Relaxed crystal structures

CaPtP (Pmc21), relaxed in r2SCAN:
{"group": "Pmc2_1", "cell": {"a": 4.354, "b": 8.323, "c": 6.533}, "sites": [["Ca", "2a", 0, 0.0871, 0], ["Ca", "2a", 0, 0.373, 0.4347], ["Pt", "2b", 0.5, 0.1576, 0.6853], ["Pt", "2b", 0.5, 0.3319, 0.0661], ["P", "2b", 0.5, 0.1163, 0.3169], ["P", "2b", 0.5, 0.4283, 0.7393]]}

NaCa2Pt2 (Immm), relaxed in r2SCAN:
{"group": "Immm", "cell": {"a": 4.523, "b": 6.095, "c": 8.258}, "sites": [["Na", "2a", 0, 0, 0], ["Pt", "4h", 0.5, 0.2853, 0], ["Ca", "4j", 0, 0.5, 0.2056]]}

NaCaPt2Cd (Imm2), relaxed in r2SCAN:
{"group": "Imm2", "cell": {"a": 4.392, "b": 5.754, "c": 8.525}, "sites": [["Cd", "2a", 0, 0, 0], ["Pt", "4d", 0.5, 0.2749, -0.0074], ["Ca", "2b", 0, 0.5, 0.1926], ["Na", "2b", 0, 0.5, 0.7912]]}

NaCaPt2In (Imm2), relaxed in r2SCAN:
{"group": "Imm2", "cell": {"a": 4.33, "b": 5.781, "c": 8.753}, "sites": [["In", "2a", 0, 0, 0], ["Pt", "4d", 0.5, 0.2732, -0.0028], ["Ca", "2b", 0, 0.5, 0.1959], ["Na", "2b", 0, 0.5, 0.7961]]}

NaCaMgPt2 (Imm2), relaxed in r2SCAN:
{"group": "Imm2", "cell": {"a": 4.229, "b": 5.716, "c": 8.744}, "sites": [["Mg", "2a", 0, 0, 0], ["Pt", "4d", 0.5, 0.2684, -0.0089], ["Ca", "2b", 0, 0.5, 0.1917], ["Na", "2b", 0, 0.5, 0.7906]]}

NaCaPt2Cd (Pmmn), relaxed in r2SCAN:
{"group": "Pmmn", "origin": 1, "cell": {"a": 4.437, "b": 5.71, "c": 8.574}, "sites": [["Cd", "2a", 0, 0, 0.2396], ["Pt", "4e", 0.5, 0.272, 0.2597], ["Ca", "2b", 0, 0.5, 0.448], ["Na", "2b", 0, 0.5, 0.0471]]}

NaCaPt2Cd (Pmmm), relaxed in r2SCAN:
{"group": "Pmmm", "cell": {"a": 4.427, "b": 5.705, "c": 8.551}, "sites": [["Cd", "1a", 0, 0, 0], ["Cd", "1h", 0.5, 0.5, 0.5], ["Pt", "2o", 0.5, 0.2716, 0], ["Pt", "2n", 0, 0.2264, 0.5], ["Ca", "2r", 0, 0.5, 0.2048], ["Na", "2s", 0.5, 0, 0.3046]]}

LiCaPt2Cd (Pmmn), relaxed in r2SCAN:
{"group": "Pmmn", "origin": 1, "cell": {"a": 4.407, "b": 5.729, "c": 7.509}, "sites": [["Cd", "2a", 0, 0, 0.1629], ["Pt", "4e", 0.5, 0.2729, 0.2177], ["Ca", "2b", 0, 0.5, 0.4535], ["Li", "2b", 0, 0.5, 0.065]]}

Ca4Pt4CuAg (Pmmm), relaxed in r2SCAN:
{"group": "Pmmm", "cell": {"a": 4.385, "b": 5.631, "c": 8.496}, "sites": [["Ag", "1a", 0, 0, 0], ["Cu", "1h", 0.5, 0.5, 0.5], ["Pt", "2o", 0.5, 0.2702, 0], ["Pt", "2n", 0, 0.2444, 0.5], ["Ca", "2r", 0, 0.5, 0.2008], ["Ca", "2s", 0.5, 0, 0.3036]]}

Ca4NiPt4Ag (Pmmm), relaxed in r2SCAN:
{"group": "Pmmm", "cell": {"a": 4.389, "b": 5.544, "c": 8.547}, "sites": [["Ag", "1a", 0, 0, 0], ["Ni", "1h", 0.5, 0.5, 0.5], ["Pt", "2o", 0.5, 0.2678, 0], ["Pt", "2n", 0, 0.2485, 0.5], ["Ca", "2r", 0, 0.5, 0.2011], ["Ca", "2s", 0.5, 0, 0.3053]]}

Ca4NiPt4Ag (Pmmm), no spin, relaxed in r2SCAN:
{"group": "Pmmm", "cell": {"a": 4.381, "b": 5.548, "c": 8.553}, "sites": [["Ag", "1a", 0, 0, 0], ["Ni", "1h", 0.5, 0.5, 0.5], ["Pt", "2o", 0.5, 0.2681, 0], ["Pt", "2n", 0, 0.2491, 0.5], ["Ca", "2r", 0, 0.5, 0.2009], ["Ca", "2s", 0.5, 0, 0.3052]]}
